Relaxed structures: P42/mnm FeF2(001) on P-4m2 HgCdTe2(001) [zincblende (100)]

2 cells of FeF2(001) on 2 of HgCdTe2(001), with [1-10] along [110]; the film is strained by −0.2% and −0.2% in the plane and +0.3% along its normal. The learned potential PET-MAD placed the film on the substrate, for up to three pairs of terminations. DFT then relaxed up to 6 Å on each side of the interface, with the rest of the substrate held and the rest of the film rigid, and the same atoms of each slab alone.

The interface (8 Cd, 56 F, 28 Fe, 8 Hg and 16 Te atoms), relaxed in r2SCAN+rVV10:
116
Lattice="4.6089 4.6089 0 -4.6089 4.6089 0 0 0 60.48" pbc="T T F"
Hg 0.001 0.001 6.716
Te -0.002 2.632 6.834
Te 0.002 6.585 6.824
Cd -2.3 6.905 8.525
Cd 2.303 6.905 8.527
Te -2.317 4.601 10.159
Te 2.315 4.601 10.16
Hg 0 0 11.807
Hg 0 4.609 11.807
Te 0 2.304 13.452
Te 0 6.913 13.452
Cd -2.305 2.304 15.084
Cd 2.305 2.304 15.084
Te -2.304 4.609 16.716
Te 2.304 4.609 16.716
Hg 0 0 18.362
Hg 0 4.609 18.362
Te 0 2.304 20.008
Te 0 6.913 20.008
Cd -2.305 2.304 21.639
Cd 2.305 2.304 21.639
Te -2.304 4.609 23.271
Te 2.304 4.609 23.271
Hg 0 0 24.917
Hg 0 4.609 24.917
Te 0.025 2.328 26.552
Te 0.001 6.889 26.554
Cd -2.289 2.297 28.162
Cd -2.292 6.888 28.211
Te -2.775 4.573 29.807
Te 2.812 4.621 29.782
Hg 0.026 4.617 30.076
Fe -2.278 4.697 32.523
Fe 2.479 4.729 32.522
F 1.102 6.044 32.539
F 1.064 1.492 32.599
F -0.9 3.378 32.551
F -0.808 7.986 32.619
Fe 0.097 2.456 34.087
Fe 0.127 6.975 34.087
F -3.106 3.769 34.206
F 1.506 3.817 34.171
F -1.283 5.617 34.165
F 3.323 5.673 34.202
F 1.009 1.506 35.787
F -0.782 3.355 35.804
Fe -2.199 4.73 35.808
Fe 2.429 4.707 35.807
F 1.009 6.08 35.803
F -0.782 7.928 35.787
Fe 0.114 2.414 37.466
F -3.072 3.793 37.465
F 1.537 3.793 37.465
F -1.308 5.644 37.465
F 3.3 5.644 37.465
Fe 0.114 7.023 37.466
F 1.04 1.534 39.136
F -0.812 3.297 39.135
Fe -2.191 4.719 39.135
Fe 2.418 4.719 39.135
F 1.04 6.143 39.136
F -0.812 7.906 39.135
Fe 0.114 2.414 40.806
F -3.072 3.793 40.805
F 1.537 3.793 40.805
F -1.308 5.644 40.805
F 3.3 5.644 40.805
Fe 0.114 7.023 40.806
F 1.04 1.534 42.476
F -0.812 3.297 42.475
Fe -2.191 4.719 42.474
Fe 2.418 4.719 42.474
F 1.04 6.143 42.476
F -0.812 7.906 42.475
Fe 0.114 2.414 44.146
F -3.072 3.793 44.145
F 1.537 3.793 44.145
F -1.308 5.644 44.145
F 3.3 5.644 44.145
Fe 0.114 7.023 44.146
F 1.04 1.534 45.815
F -0.812 3.297 45.814
Fe -2.191 4.719 45.814
Fe 2.418 4.719 45.814
F 1.04 6.143 45.815
F -0.812 7.906 45.814
Fe 0.114 2.414 47.485
F -3.072 3.793 47.484
F 1.537 3.793 47.484
F -1.308 5.644 47.485
F 3.3 5.644 47.485
Fe 0.114 7.023 47.485
F 1.04 1.534 49.155
F -0.812 3.297 49.154
Fe -2.191 4.719 49.154
Fe 2.418 4.719 49.154
F 1.04 6.143 49.155
F -0.812 7.906 49.154
Fe 0.113 2.415 50.687
Fe 0.113 7.024 50.687
F -3.106 3.831 50.757
F 1.503 3.831 50.757
F -1.274 5.605 50.757
F 3.335 5.605 50.757
F 1.058 1.492 52.252
F -0.831 3.336 52.25
F 1.058 6.1 52.252
F -0.831 7.945 52.25
Fe -2.192 4.718 52.446
Fe 2.417 4.718 52.446
Fe 0.115 2.414 53.73
Fe 0.115 7.023 53.73
F -3.2 3.727 53.947
F 1.409 3.727 53.947
F -1.18 5.714 53.944
F 3.429 5.714 53.944

The strained slab of P42/mnm FeF2(001) alone (56 F and 28 Fe atoms), relaxed in r2SCAN+rVV10:
84
Lattice="4.6089 4.6089 0 -4.6089 4.6089 0 0 0 34.56" pbc="T T F"
F 1.111 1.414 6.463
F -0.867 3.416 6.464
F 1.112 6.024 6.463
F -0.866 8.026 6.464
Fe -2.182 4.72 6.613
Fe 2.428 4.721 6.613
Fe 0.123 2.415 8.049
Fe 0.123 7.024 8.049
F -3.104 3.776 8.184
F 1.505 3.777 8.183
F -1.258 5.661 8.184
F 3.351 5.662 8.184
F 1.024 1.491 9.766
F -0.777 3.341 9.766
Fe -2.181 4.72 9.809
Fe 2.427 4.72 9.809
F 1.024 6.099 9.766
F -0.778 7.949 9.766
Fe 0.122 2.415 11.436
F -3.064 3.794 11.435
F 1.545 3.794 11.435
F -1.3 5.645 11.435
F 3.309 5.645 11.435
Fe 0.123 7.024 11.436
F 1.048 1.535 13.106
F -0.804 3.298 13.105
Fe -2.183 4.72 13.105
Fe 2.426 4.72 13.105
F 1.048 6.144 13.106
F -0.804 7.907 13.105
Fe 0.122 2.415 14.776
F -3.064 3.794 14.775
F 1.545 3.794 14.775
F -1.3 5.645 14.775
F 3.309 5.645 14.775
Fe 0.123 7.024 14.776
F 1.048 1.535 16.446
F -0.804 3.298 16.445
Fe -2.183 4.72 16.444
Fe 2.426 4.72 16.444
F 1.048 6.144 16.446
F -0.804 7.907 16.445
Fe 0.122 2.415 18.116
F -3.064 3.794 18.115
F 1.545 3.794 18.115
F -1.3 5.645 18.115
F 3.309 5.645 18.115
Fe 0.123 7.024 18.116
F 1.048 1.535 19.785
F -0.804 3.298 19.784
Fe -2.183 4.72 19.784
Fe 2.426 4.72 19.784
F 1.048 6.144 19.785
F -0.804 7.907 19.784
Fe 0.122 2.415 21.456
F -3.064 3.794 21.454
F 1.545 3.794 21.454
F -1.3 5.645 21.455
F 3.309 5.645 21.455
Fe 0.123 7.024 21.456
F 1.048 1.535 23.125
F -0.804 3.298 23.124
Fe -2.183 4.72 23.124
Fe 2.426 4.72 23.124
F 1.048 6.144 23.125
F -0.804 7.907 23.124
Fe 0.121 2.416 24.657
F -3.098 3.832 24.727
F 1.511 3.832 24.727
F -1.266 5.606 24.727
F 3.343 5.606 24.727
Fe 0.121 7.024 24.657
F 1.067 1.492 26.222
F -0.823 3.337 26.22
F 1.067 6.101 26.222
F -0.823 7.946 26.22
Fe -2.183 4.718 26.416
Fe 2.426 4.718 26.416
Fe 0.123 2.415 27.699
Fe 0.123 7.024 27.699
F -3.192 3.728 27.917
F 1.417 3.728 27.917
F -1.172 5.715 27.914
F 3.437 5.715 27.914
